Relaxed point defects in Bi2OF4 (C2/c)

Each is one defect in a periodic cell, named by the atoms that it adds and removes. Nearby atoms may have rearranged, and its site needn't be the most stable one. Unless it was free, the lattice is the bulk crystal's, which may come from another functional.

One F vacancy (Bi20F39O10, charge -2, atomic moments summing to 0.7 μB), loosely relaxed in r2SCAN+rVV10:
69
Lattice="-2.78 2.9728 -9.6504 8.3784 2.9728 -5.645 -4.6461 -8.9183 -4.5519" pbc="T T T"
O 0.518 -3.037 -18.553
F 1.009 -0.733 -17.431
O -0.569 -2.876 -16.069
Bi -2.102 -4.303 -15.338
F 2.718 0.222 -15.131
F -3.848 -2.845 -14.634
Bi 0.812 -1.907 -14.546
Bi -6.241 -4.629 -13.648
O -1.464 -3.197 -13.45
Bi 3.541 1.384 -13.284
F 3.625 -2.086 -12.871
Bi -2.875 -1.649 -12.838
F 3.628 3.732 -12.725
F 1.724 0.001 -12.482
F 1.062 3.008 -12.476
F 1.233 -3.088 -12.224
F -2.836 -5.193 -12.132
F -5.306 -5.953 -11.972
F -4.749 -3.081 -12.041
Bi 5.994 4.765 -11.963
F -0.984 -0.854 -11.849
Bi -0.667 -4.266 -11.671
Bi -0.687 1.593 -11.656
O 4.198 0.086 -11.484
O -2.305 -2.895 -10.895
Bi 2.536 -1.331 -10.836
F 4.705 -2.175 -10.298
F 2.742 2.066 -10.27
Bi -3.941 -4.255 -10.249
F 2.781 -3.829 -10.237
F 4.632 3.769 -10.134
F 0.798 -5.919 -9.953
F 0.77 -0.009 -9.955
F 0.19 2.901 -9.945
F 0.162 -3.049 -9.828
F -1.764 0.861 -9.672
F -3.884 -6.775 -9.618
F -1.856 -5.152 -9.593
F -3.717 -0.793 -9.633
Bi 4.89 1.289 -9.619
Bi -1.592 -1.65 -9.083
O 3.261 -0.14 -8.933
O -3.235 -3.069 -8.393
Bi 1.629 -4.639 -8.252
Bi 1.607 1.301 -8.252
F 5.748 0.053 -7.875
F 6.347 2.883 -7.928
F 3.772 2.127 -7.702
Bi -4.946 -7.628 -7.631
F 1.814 -2.122 -7.584
F -0.199 -6.01 -7.495
F -0.15 -0.033 -7.413
F -0.744 -2.942 -7.324
F -2.797 -6.768 -7.067
F -2.718 -0.939 -7.065
Bi 3.961 -1.272 -7.014
Bi -2.529 -4.286 -6.547
O 2.309 0.176 -6.385
Bi 7.24 1.652 -6.163
Bi 0.707 -1.35 -5.652
F 4.828 0.087 -5.36
F 0.874 -3.67 -5.012
F 2.85 -1.928 -5.038
F -1.725 -3.029 -4.807
F -1.145 0.02 -4.814
Bi 2.987 1.341 -4.494
O 1.345 -0.088 -3.813
F -0.063 -2.085 -2.586
O 0.465 0.092 -1.272

One O vacancy (Bi20F40O9, charge +2), loosely relaxed in r2SCAN+rVV10:
69
Lattice="-2.78 2.9728 -9.6504 8.3784 2.9728 -5.645 -4.6461 -8.9183 -4.5519" pbc="T T T"
O 0.503 -3.096 -18.594
F 1.037 -0.924 -17.265
O -0.476 -2.872 -16.041
Bi -2.127 -4.282 -15.357
F 2.633 0.143 -15.079
F 2.058 -3.002 -15.024
F 0.098 0.818 -14.802
F -3.888 -2.919 -14.526
Bi 0.228 -1.675 -14.198
Bi -6.259 -4.607 -13.626
O -1.387 -3.073 -13.466
Bi 3.491 1.328 -13.191
Bi -2.998 -1.635 -12.795
F 3.658 -2.177 -12.692
F 3.699 3.779 -12.717
F 1.695 -0.141 -12.511
F 1.09 3.047 -12.455
F 1.135 -2.889 -12.395
F -2.857 -5.013 -12.22
F -0.871 -0.829 -12.198
Bi 5.838 4.654 -12.184
F -5.338 -5.966 -11.956
F -4.818 -2.99 -11.926
Bi -0.685 1.663 -11.682
Bi -0.684 -4.274 -11.594
O 4.145 0.074 -11.31
O -2.331 -2.832 -10.875
Bi 2.469 -1.497 -10.907
F 2.749 -3.879 -10.252
Bi -3.959 -4.237 -10.182
F 4.732 3.881 -10.152
F 4.625 -2.144 -10.068
F 2.801 2.081 -10.095
F 0.776 -5.913 -9.984
F 0.176 -2.977 -9.903
F 0.21 2.897 -9.887
F -3.744 -6.872 -9.829
F -1.825 -5.123 -9.692
F 1.137 0.017 -9.706
F -1.753 0.834 -9.7
Bi 5.118 1.599 -9.697
F -3.75 -0.778 -9.491
Bi -1.642 -1.668 -9.021
O -3.279 -3.081 -8.298
Bi 1.597 -4.644 -8.249
F 5.43 0.056 -8.073
Bi 1.443 1.592 -8.141
F 6.336 2.91 -7.992
Bi -4.835 -7.635 -7.76
F 1.919 -2.161 -7.77
F 3.735 2.125 -7.754
F -0.151 -6.024 -7.445
F -0.244 0.105 -7.363
F -2.75 -6.764 -7.256
F -0.746 -2.975 -7.341
Bi 4.082 -1.482 -6.937
F -2.767 -0.91 -6.901
O 2.402 0.082 -6.557
Bi -2.561 -4.25 -6.405
Bi 7.247 1.667 -6.222
Bi 0.737 -1.303 -5.833
F 4.839 -0.136 -5.329
F 0.901 -3.792 -5.102
F -1.639 -2.94 -4.792
F -1.161 -0.117 -4.821
Bi 3.063 1.308 -4.601
O 1.417 -0.147 -3.925
F -0.069 -2.145 -2.552
O 0.491 0.122 -1.331

One Bi vacancy (Bi19F40O10, charge -3), loosely relaxed in r2SCAN+rVV10:
69
Lattice="-2.78 2.9728 -9.6504 8.3784 2.9728 -5.645 -4.6461 -8.9183 -4.5519" pbc="T T T"
O 0.351 -3.235 -18.501
F 0.824 -0.863 -16.808
O -0.445 -2.932 -15.972
Bi -2.08 -4.3 -15.322
F 2.059 -2.955 -14.999
F 2.625 -0.04 -15.03
F 0.076 0.897 -14.729
F -3.793 -2.752 -14.628
Bi 0.279 -1.629 -14.242
O -1.377 -3.035 -13.487
Bi 3.505 1.263 -13.334
Bi -2.997 -1.615 -12.793
F 3.697 -2.147 -12.681
F 3.662 3.641 -12.568
F 1.125 -2.918 -12.459
F 1.729 -0.041 -12.492
F 1.067 3.051 -12.436
F -2.83 -5.063 -12.324
F -0.862 -0.852 -12.175
Bi 5.909 4.683 -12.229
F -4.818 -2.865 -11.888
F -5.266 -6.111 -11.773
Bi -0.651 -4.283 -11.68
Bi -0.686 1.71 -11.555
O 4.222 0.137 -11.493
O -2.32 -2.882 -10.965
Bi 2.603 -1.381 -10.728
Bi -4.017 -4.31 -10.374
F 4.738 -2.003 -10.186
F 2.755 2.089 -10.229
F 0.8 -5.809 -10.076
F 2.705 -3.679 -10.086
F 4.656 3.804 -10.029
F 0.131 -3.027 -9.926
F 0.748 -0.01 -9.911
F 0.274 2.742 -9.864
F -1.804 -5.143 -9.783
F -3.728 -6.774 -9.659
F -3.761 -0.875 -9.692
F -1.821 0.799 -9.665
Bi 4.881 1.335 -9.601
Bi -1.648 -1.722 -9.098
O 3.261 -0.091 -8.93
O -3.257 -3.144 -8.419
Bi 1.776 -4.627 -8.267
Bi 1.517 1.383 -8.291
F 6.319 2.976 -7.988
F 5.728 0.058 -7.895
F 1.815 -2.058 -7.733
F 3.747 2.161 -7.665
Bi -4.848 -7.627 -7.613
F -0.077 -6.095 -7.498
F -0.182 -0.009 -7.397
F -0.766 -2.938 -7.349
F -2.697 -6.742 -7.186
F -2.717 -0.864 -7.157
Bi 3.956 -1.326 -7.103
Bi -2.535 -4.324 -6.456
O 2.332 0.118 -6.395
Bi 7.254 1.731 -6.205
Bi 0.716 -1.275 -5.68
F 4.818 -0.071 -5.349
F 0.934 -3.755 -5.129
F -1.669 -2.973 -4.805
F -1.074 0.022 -4.83
Bi 3.041 1.336 -4.554
O 1.416 -0.081 -3.856
F -0.038 -2.18 -2.654
O 0.43 0.059 -1.36

One Bi vacancy (Bi19F40O10, charge -2, atomic moments summing to 0.9 μB), relaxed in r2SCAN+rVV10:
69
Lattice="-2.78 2.9728 -9.6504 8.3784 2.9728 -5.645 -4.6461 -8.9183 -4.5519" pbc="T T T"
O 0.455 -3.171 -18.618
F 0.844 -0.815 -16.875
O -0.405 -2.923 -16.078
Bi -2.044 -4.277 -15.408
F 2.038 -3.053 -14.977
F 2.619 -0.039 -15.028
F 0.057 0.919 -14.697
F -3.78 -2.787 -14.639
Bi 0.279 -1.628 -14.271
O -1.344 -3.065 -13.545
Bi 3.497 1.268 -13.344
Bi -2.985 -1.651 -12.827
F 3.677 3.743 -12.773
F 3.693 -2.133 -12.72
F 1.122 -2.909 -12.462
F 1.716 -0.016 -12.502
F 1.084 2.988 -12.417
F -2.817 -5.057 -12.332
F -0.843 -0.831 -12.259
Bi 5.963 4.628 -12.226
F -4.784 -2.845 -11.895
F -5.174 -6.196 -11.722
Bi -0.652 -4.285 -11.681
O 4.211 0.138 -11.502
Bi -0.668 1.644 -11.482
O -2.285 -2.875 -10.987
Bi 2.6 -1.344 -10.746
Bi -3.986 -4.274 -10.359
F 4.738 -1.983 -10.199
F 2.744 2.107 -10.216
F 4.706 3.763 -10.209
F 0.826 -5.823 -10.089
F 2.725 -3.654 -10.132
F 0.14 -3.056 -9.895
F 0.73 0.031 -9.94
F -1.808 -5.175 -9.812
F 0.244 2.752 -9.831
F -3.779 -0.91 -9.705
F -1.848 0.755 -9.618
Bi 4.861 1.324 -9.603
F -3.767 -6.718 -9.463
Bi -1.625 -1.719 -9.072
O 3.235 -0.098 -8.911
O -3.25 -3.138 -8.426
Bi 1.798 -4.564 -8.319
Bi 1.507 1.418 -8.277
F 6.356 2.853 -8.03
F 5.717 0.054 -7.882
F 1.781 -2.057 -7.661
F 3.75 2.163 -7.678
Bi -4.881 -7.549 -7.587
F -0.111 -6.043 -7.518
F -0.18 -0.06 -7.419
F -0.766 -2.921 -7.324
F -2.722 -6.776 -7.051
Bi 3.922 -1.299 -7.071
F -2.722 -0.866 -7.136
Bi -2.527 -4.328 -6.447
O 2.286 0.152 -6.322
Bi 7.133 1.582 -6.228
Bi 0.691 -1.268 -5.645
F 4.809 -0.011 -5.345
F 0.953 -3.777 -5.19
F -1.044 0.171 -4.883
F -1.659 -2.965 -4.795
Bi 3.011 1.321 -4.461
O 1.351 -0.089 -3.723
F -0.069 -2.197 -2.522
O 0.371 0.011 -1.223

One interstitial F atom (Bi20F41O10, charge +1), loosely relaxed in r2SCAN+rVV10:
71
Lattice="-2.78 2.9728 -9.6504 8.3784 2.9728 -5.645 -4.6461 -8.9183 -4.5519" pbc="T T T"
O 0.392 -3.108 -18.563
F 0.857 -0.753 -17.343
O -0.501 -2.85 -16.031
Bi -2.141 -4.287 -15.337
F 2.701 -0.115 -15.018
F 1.792 -3.294 -14.691
F 0.059 0.924 -14.702
F -3.872 -2.83 -14.523
Bi 0.237 -1.667 -14.187
Bi -6.265 -4.783 -13.571
O -1.406 -3.078 -13.465
Bi 3.414 1.325 -13.272
Bi -3.011 -1.522 -12.842
F 3.633 -2.167 -12.651
F 3.682 3.772 -12.734
F 1.157 3.012 -12.605
F 1.685 -0.055 -12.491
F 1.044 -2.815 -12.309
F -0.901 -0.778 -12.256
Bi 5.775 4.602 -12.117
F -3.067 -5.079 -11.977
F -4.736 -2.838 -11.806
Bi -0.691 1.716 -11.695
Bi -0.612 -4.261 -11.608
O 4.19 0.095 -11.493
F -5.514 -5.07 -10.987
O -2.311 -2.792 -10.923
Bi 2.527 -1.355 -10.778
F 2.689 2.058 -10.325
Bi -3.867 -4.093 -10.233
F 2.741 -3.838 -10.238
F 4.707 -2.142 -10.171
F 0.272 3.186 -10.163
F 4.611 3.735 -10.239
F 0.718 -5.899 -10.016
F 0.691 0.015 -9.966
F -1.903 0.645 -9.956
F 0.163 -2.952 -9.869
F -1.778 -4.968 -9.681
F -3.841 -0.875 -9.557
Bi 4.831 1.324 -9.641
F -3.871 -6.165 -9.443
Bi -1.561 -1.57 -9.004
O 3.232 -0.097 -8.915
O -3.319 -3.174 -8.412
Bi 1.523 1.31 -8.293
Bi 1.605 -4.608 -8.24
F -0.855 2.171 -8.162
F 6.32 3.013 -7.954
F 5.719 0.112 -7.871
F 3.662 2.296 -7.784
Bi -4.923 -7.524 -7.623
F 1.767 -2.081 -7.602
F -0.164 -0.197 -7.477
F -0.193 -6.037 -7.45
F -0.844 -2.93 -7.315
Bi 3.897 -1.256 -7.082
F -2.77 -0.877 -7.083
F -2.733 -6.764 -7.027
Bi -2.545 -4.381 -6.417
O 2.251 0.205 -6.377
Bi 7.143 1.647 -6.274
Bi 0.675 -1.281 -5.634
F 4.777 0.094 -5.392
F 0.878 -3.794 -5.134
F -1.033 0.184 -4.926
F -1.713 -3.061 -4.746
Bi 3.071 1.39 -4.519
O 1.392 0.042 -3.849
F -0.059 -1.995 -2.767
O 0.456 0.094 -1.232

One interstitial F atom (Bi20F41O10, charge -1), loosely relaxed in r2SCAN+rVV10:
71
Lattice="-2.78 2.9728 -9.6504 8.3784 2.9728 -5.645 -4.6461 -8.9183 -4.5519" pbc="T T T"
O 0.445 -3.077 -18.5
F 0.955 -0.926 -17.03
O -0.453 -2.937 -15.945
Bi -2.083 -4.345 -15.251
F 2.025 -3.087 -14.978
F 2.686 0.085 -15.017
F 0.055 0.803 -14.715
F -3.918 -2.947 -14.449
Bi 0.285 -1.645 -14.132
Bi -6.334 -4.54 -13.553
O -1.356 -3.074 -13.415
Bi 3.475 1.321 -13.265
Bi -3.018 -1.662 -12.769
F 3.665 3.78 -12.677
F 1.771 -0.167 -12.469
F 1.189 -2.929 -12.412
F 1.135 2.986 -12.421
F -2.76 -5.055 -12.176
F -0.844 -0.78 -12.236
Bi 5.836 4.606 -12.134
F -5.425 -5.889 -11.867
F -4.758 -2.977 -11.899
Bi -0.658 -4.225 -11.552
Bi -0.68 1.721 -11.55
F 4.18 -2.91 -11.439
O 4.2 -0.083 -11.418
O -2.269 -2.779 -10.874
Bi 2.552 -1.361 -10.567
F 2.775 2.11 -10.266
Bi -3.947 -4.3 -10.144
F 4.713 3.774 -10.135
F 0.735 -5.906 -9.868
F 2.597 -3.863 -9.948
F 0.182 -2.888 -9.862
F 0.765 0.1 -9.897
F 0.175 3.05 -9.874
F -3.685 -6.842 -9.805
F -1.806 0.924 -9.586
Bi 4.914 1.289 -9.616
F -1.798 -5.042 -9.54
F -3.754 -0.731 -9.501
F 4.44 -2.075 -9.26
Bi -1.598 -1.588 -9.033
O 3.22 0.001 -8.86
O -3.193 -2.967 -8.358
Bi 1.588 -4.663 -8.071
Bi 1.627 1.371 -8.14
F -4.437 -5.03 -7.973
F 6.377 3.025 -7.912
F 5.739 0.105 -7.836
Bi -4.8 -7.496 -7.681
F 1.868 -2.115 -7.698
F 3.798 2.189 -7.634
F -0.156 -0.011 -7.361
F -2.597 -6.838 -7.264
F -0.151 -6.07 -7.336
F -0.741 -2.926 -7.335
Bi 4.008 -1.378 -7.093
F -2.77 -0.878 -6.897
Bi -2.559 -4.328 -6.644
O 2.332 0.095 -6.367
Bi 7.194 1.736 -6.207
Bi 0.723 -1.289 -5.636
F 4.865 -0.109 -5.246
F 0.906 -3.862 -5.131
F -1.729 -3.119 -4.765
F -1.045 0.035 -4.815
Bi 3.116 1.279 -4.55
O 1.443 -0.118 -3.813
F -0.039 -2.108 -2.49
O 0.468 0.182 -1.237

One interstitial O atom (Bi20F40O11, charge -2), loosely relaxed in r2SCAN+rVV10:
71
Lattice="-2.78 2.9728 -9.6504 8.3784 2.9728 -5.645 -4.6461 -8.9183 -4.5519" pbc="T T T"
O 0.485 -2.885 -18.581
F 0.767 -0.913 -16.33
O -0.493 -2.942 -15.972
Bi -2.097 -4.314 -15.35
F 2.006 -3.036 -14.954
F 2.674 0.121 -15.018
F -0.024 0.892 -14.551
F -3.854 -2.999 -14.499
Bi 0.25 -1.627 -14.17
Bi -6.297 -4.462 -13.72
O -1.431 -3.142 -13.46
Bi 3.455 1.321 -13.272
F 3.782 -2.052 -13.033
F 3.717 3.862 -12.851
Bi -3.041 -1.68 -12.789
F 1.723 -0.015 -12.505
F 1.056 -2.976 -12.447
F 1.128 2.989 -12.449
Bi 5.832 4.671 -12.166
F -2.854 -5.165 -12.098
F -0.937 -0.885 -12.127
F -4.91 -3.002 -11.944
F -5.497 -5.693 -11.836
Bi -0.689 -4.263 -11.589
Bi -0.652 1.64 -11.628
O 4.27 0.106 -11.507
F 3.015 -3.87 -11.144
O -2.345 -2.863 -10.929
Bi 2.661 -1.512 -10.665
F 4.72 3.719 -10.283
Bi -3.979 -4.301 -10.197
F 2.786 2.039 -10.24
F 0.854 -5.713 -9.996
F 0.264 -2.975 -9.911
F 0.785 -0.123 -9.88
F 0.236 2.822 -9.897
F -3.736 -6.737 -9.682
F -3.74 -0.775 -9.695
F -1.805 0.884 -9.551
Bi 4.928 1.237 -9.627
F -1.818 -5.027 -9.54
Bi -1.638 -1.55 -9.101
O 3.289 -3.017 -8.916
O 3.275 -0.176 -8.922
O -3.247 -2.978 -8.413
Bi 1.637 1.259 -8.247
Bi 1.713 -4.46 -8.122
F 5.746 -0.125 -7.965
F 6.385 2.868 -7.99
F 3.782 2.116 -7.663
Bi -4.877 -7.528 -7.641
F -0.188 -6.053 -7.39
F -0.767 -2.813 -7.384
F 1.645 -2.053 -7.438
F -0.188 0.034 -7.377
Bi 3.895 -1.517 -7.143
F -2.707 -0.77 -7.144
F -2.764 -6.794 -7.021
Bi -2.489 -4.236 -6.677
O 2.289 0.124 -6.355
Bi 7.212 1.727 -6.192
Bi 0.642 -1.244 -5.585
F 4.813 0.016 -5.336
F 0.88 -3.85 -5.111
F -1.626 -2.993 -4.854
F -1.126 0.118 -4.906
F -3.465 -5.041 -4.794
Bi 3.068 1.275 -4.554
O 1.439 -0.075 -3.789
F -0.061 -2.175 -2.536
O 0.513 0.021 -1.303

One interstitial O atom (Bi20F40O11, charge -1, atomic moments summing to 0.9 μB), loosely relaxed in r2SCAN+rVV10:
71
Lattice="-2.78 2.9728 -9.6504 8.3784 2.9728 -5.645 -4.6461 -8.9183 -4.5519" pbc="T T T"
O 0.491 -2.939 -18.572
F 0.75 -0.872 -16.455
O -0.498 -2.957 -15.992
Bi -2.099 -4.34 -15.33
F 2.008 -3.022 -14.983
F 2.673 0.131 -15.039
F -0.001 0.928 -14.564
F -3.858 -2.998 -14.513
Bi 0.246 -1.63 -14.224
Bi -6.218 -4.583 -13.73
O -1.415 -3.126 -13.482
Bi 3.499 1.349 -13.314
F 3.748 -2.031 -12.956
Bi -3.028 -1.689 -12.803
F 3.711 3.835 -12.842
F 1.067 -2.932 -12.467
F 1.738 -0.034 -12.491
F 1.114 2.994 -12.449
F -0.916 -0.868 -12.193
Bi 5.847 4.64 -12.163
F -2.839 -5.142 -12.135
F -4.869 -3.029 -11.964
F -5.453 -5.787 -11.87
Bi -0.666 1.622 -11.663
Bi -0.672 -4.255 -11.609
O 4.249 0.124 -11.495
F 3.007 -3.831 -11.027
O -2.326 -2.851 -10.935
Bi 2.64 -1.35 -10.794
F 4.867 -2.076 -10.386
F 4.715 3.733 -10.253
Bi -3.962 -4.281 -10.212
F 2.78 2.06 -10.224
F 0.833 -5.779 -9.976
F 0.242 -2.991 -9.905
F 0.79 -0.063 -9.928
F 0.236 2.822 -9.908
F -3.747 -0.787 -9.656
F -3.747 -6.728 -9.63
F -1.804 -5.045 -9.58
F -1.798 0.859 -9.583
Bi 4.932 1.276 -9.597
Bi -1.602 -1.592 -9.093
O 3.273 -3.154 -8.927
O 3.272 -0.15 -8.918
O -3.231 -3.002 -8.404
Bi 1.631 1.294 -8.258
Bi 1.627 -4.579 -8.113
F 6.381 2.884 -7.969
F 5.74 -0.047 -7.897
F 3.781 2.129 -7.667
Bi -4.906 -7.53 -7.602
F 1.694 -2.068 -7.458
F -0.206 -6.07 -7.391
F -0.752 -2.844 -7.368
F -0.177 0.014 -7.386
F -2.705 -0.799 -7.117
F -2.769 -6.784 -7.016
Bi 3.897 -1.352 -7.024
Bi -2.496 -4.25 -6.617
O 2.298 0.144 -6.348
Bi 7.22 1.694 -6.19
Bi 0.633 -1.256 -5.606
F 4.794 -0.006 -5.344
F 0.882 -3.841 -5.15
F -1.115 0.131 -4.884
F -1.643 -2.989 -4.834
Bi 3.015 1.319 -4.503
O 1.397 -0.067 -3.787
F -0.061 -2.174 -2.537
O 0.513 0.023 -1.293

One interstitial Bi atom (Bi21F40O10, charge +5), loosely relaxed in r2SCAN+rVV10:
71
Lattice="-2.78 2.9728 -9.6504 8.3784 2.9728 -5.645 -4.6461 -8.9183 -4.5519" pbc="T T T"
O 0.525 -3.071 -18.597
F 1.058 -1.096 -17.215
O -0.525 -2.784 -16.075
Bi 4.742 4.406 -15.678
Bi -2.065 -4.262 -15.339
F 2.02 -2.892 -15.07
F 2.579 0.098 -15.102
F -3.923 -2.971 -14.479
Bi 0.253 -1.617 -14.187
Bi -6.201 -4.68 -13.856
O -1.403 -3.039 -13.501
Bi 3.337 1.347 -13.206
F 3.726 3.878 -12.859
Bi -3.084 -1.616 -12.805
F 3.622 -2.344 -12.599
F 1.68 -0.187 -12.579
F 1.161 2.784 -12.57
F 1.103 -2.865 -12.443
F -0.84 -0.909 -12.175
Bi 5.82 4.712 -12.161
F -5.266 -6.138 -12.124
F -2.963 -4.974 -12.104
F -4.927 -2.987 -11.908
Bi -0.576 1.491 -11.747
Bi -0.788 -4.05 -11.614
O 4.143 -0.096 -11.475
Bi 2.425 -1.529 -10.863
F 2.98 2.119 -10.879
O -2.394 -2.756 -10.837
F 2.751 -3.984 -10.461
F 4.784 3.966 -10.262
F 0.371 -6.296 -10.162
Bi 5.032 1.483 -10.233
Bi -3.964 -4.302 -10.109
F 0.303 2.952 -10.058
F 0.936 0.138 -10.024
F 0.222 -2.857 -9.889
F 4.412 -2.215 -9.642
F -1.865 -5.051 -9.516
F -1.603 0.777 -9.543
F -3.684 -0.805 -9.375
F -3.872 -6.646 -9.174
Bi -1.618 -1.741 -8.964
O 3.652 0.22 -8.691
F 3.622 2.79 -8.353
Bi 1.611 -4.675 -8.276
O -3.281 -3.125 -8.291
Bi 1.26 1.622 -8.335
F 6.07 2.395 -7.874
F 1.974 -2.299 -7.78
Bi -5 -7.763 -7.589
F 5.988 -0.185 -7.591
F -0.203 -5.929 -7.383
F -0.724 -3.046 -7.265
Bi 4.254 -1.972 -7.328
F 0.047 0.056 -7.334
Bi 4.402 1.23 -7.093
F -2.826 -0.94 -6.777
F -2.897 -6.974 -6.703
Bi -2.559 -4.35 -6.567
O 2.499 1.119 -6.355
Bi 0.69 -1.436 -5.664
F 4.771 0.035 -5.377
F 2.851 -2.001 -5.299
F 0.866 -3.663 -5.005
F -1.698 -3.11 -4.811
F -1.122 -0.177 -4.789
Bi 2.9 1.47 -4.154
O 1.347 -0.17 -3.861
F 0.011 -2.259 -2.498
O 0.531 -0.085 -1.29

One interstitial Bi atom (Bi21F40O10, charge +3), loosely relaxed in r2SCAN+rVV10:
71
Lattice="-2.78 2.9728 -9.6504 8.3784 2.9728 -5.645 -4.6461 -8.9183 -4.5519" pbc="T T T"
O 0.547 -3.047 -18.565
F 1.063 -1.025 -17.176
O -0.494 -2.854 -16.062
Bi 4.612 4.507 -15.685
Bi -2.034 -4.299 -15.324
F 2.033 -2.96 -15.052
F 2.597 0.04 -15.101
F -3.89 -2.978 -14.462
Bi 0.256 -1.616 -14.213
Bi -6.192 -4.696 -13.755
O -1.385 -3.051 -13.502
Bi 3.359 1.331 -13.239
F 3.728 3.844 -12.902
Bi -3.052 -1.578 -12.847
F 1.722 -0.218 -12.564
F 3.676 -2.412 -12.473
F 1.127 2.827 -12.495
F 1.12 -2.883 -12.431
F -0.844 -0.883 -12.202
Bi 5.852 4.656 -12.174
F -2.968 -5.002 -12.097
F -5.303 -6.056 -12.041
F -4.896 -2.953 -11.898
Bi -0.654 1.508 -11.678
Bi -0.757 -4.095 -11.643
O 4.181 -0.127 -11.475
O -2.362 -2.786 -10.872
F 2.991 2.059 -10.942
Bi 2.486 -1.508 -10.786
F 2.759 -3.902 -10.314
F 4.811 3.897 -10.301
Bi -3.953 -4.329 -10.167
Bi 4.975 1.4 -10.134
F 0.842 0.086 -10.047
F 0.258 2.922 -10.005
F 0.791 -5.974 -9.851
F 0.204 -2.887 -9.892
F -1.815 -5.148 -9.66
F 4.477 -2.142 -9.625
F -1.698 0.8 -9.57
F -3.728 -0.825 -9.439
F -3.824 -6.602 -9.141
Bi -1.642 -1.743 -8.995
O 3.444 0.299 -8.709
F 3.505 2.847 -8.547
Bi 1.326 1.455 -8.355
Bi 1.592 -4.662 -8.252
O -3.26 -3.171 -8.317
F 2.02 -2.053 -7.858
F 6.236 2.69 -7.897
F 5.883 -0.073 -7.773
Bi -5.075 -7.755 -7.574
F -0.177 0.01 -7.504
F -0.21 -5.958 -7.343
F -0.729 -3.063 -7.325
Bi 4.28 -1.877 -7.3
Bi 4.265 1.324 -6.988
F -2.745 -6.999 -6.757
F -2.85 -0.987 -6.768
Bi -2.507 -4.366 -6.569
O 2.194 0.619 -6.329
Bi 0.859 -1.194 -5.786
F 4.722 -0.19 -5.368
F 2.887 -2.115 -5.304
F 0.895 -3.695 -5.028
F -1.048 -0.009 -4.889
F -1.699 -3.164 -4.812
Bi 2.874 1.386 -4.146
O 1.342 -0.176 -3.789
F -0.022 -2.232 -2.457
O 0.487 -0.023 -1.248

One interstitial Bi atom (Bi21F40O10, charge +6, atomic moments summing to 0.9 μB), loosely relaxed in r2SCAN+rVV10:
71
Lattice="-2.78 2.9728 -9.6504 8.3784 2.9728 -5.645 -4.6461 -8.9183 -4.5519" pbc="T T T"
O 0.546 -3.093 -18.61
F 1.034 -1.098 -17.245
O -0.547 -2.802 -16.088
Bi 4.792 4.417 -15.711
Bi -2.068 -4.313 -15.363
F 2.007 -2.879 -15.081
F 2.577 0.088 -15.097
F -3.911 -2.941 -14.5
Bi 0.237 -1.625 -14.196
Bi -6.184 -4.682 -13.815
O -1.405 -3.055 -13.479
Bi 3.368 1.318 -13.226
Bi -3.079 -1.63 -12.811
F 3.745 3.854 -12.833
F 3.639 -2.372 -12.575
F 1.685 -0.201 -12.593
F 1.104 -2.897 -12.458
F 1.13 3.016 -12.545
F -0.849 -0.895 -12.167
Bi 5.815 4.698 -12.153
F -5.275 -6.139 -12.141
F -2.953 -4.999 -12.063
F -4.93 -2.998 -11.902
Bi -0.557 1.509 -11.775
Bi -0.78 -4.058 -11.634
O 4.133 -0.099 -11.458
Bi 2.412 -1.534 -10.869
F 2.951 2.116 -10.868
O -2.385 -2.789 -10.812
F 2.744 -3.993 -10.411
F 4.783 3.948 -10.26
Bi 5.018 1.486 -10.231
F 0.387 -6.301 -10.125
Bi -3.995 -4.297 -10.112
F 0.964 0.164 -10.032
F 0.335 2.941 -10.028
F 0.227 -2.847 -9.905
F 4.395 -2.193 -9.615
F -1.557 0.756 -9.637
F -3.665 -0.78 -9.367
F -1.914 -5.127 -9.31
F -3.931 -6.664 -9.209
Bi -1.601 -1.747 -8.982
O 3.564 0.208 -8.573
F 3.638 2.78 -8.361
Bi 1.62 -4.69 -8.306
O -3.298 -3.104 -8.282
Bi 1.271 1.619 -8.345
F 6.09 2.459 -7.853
F 1.941 -2.326 -7.733
Bi -5.038 -7.753 -7.594
F 5.997 -0.154 -7.642
F -0.262 -6.11 -7.496
F -0.698 -3.071 -7.293
Bi 4.217 -1.958 -7.32
F 0.109 0.017 -7.313
Bi 4.463 1.257 -7.078
F -2.825 -6.937 -6.799
F -2.821 -0.96 -6.73
Bi -2.557 -4.333 -6.565
O 2.555 1.261 -6.303
Bi 0.62 -1.518 -5.664
F 4.761 0.021 -5.392
F 2.8 -2 -5.274
F 0.848 -3.739 -5.035
F -1.656 -3.04 -4.853
F -1.143 -0.172 -4.761
Bi 2.833 1.518 -4.164
O 1.361 -0.123 -3.877
F 0.054 -2.193 -2.594
O 0.583 -0.055 -1.302
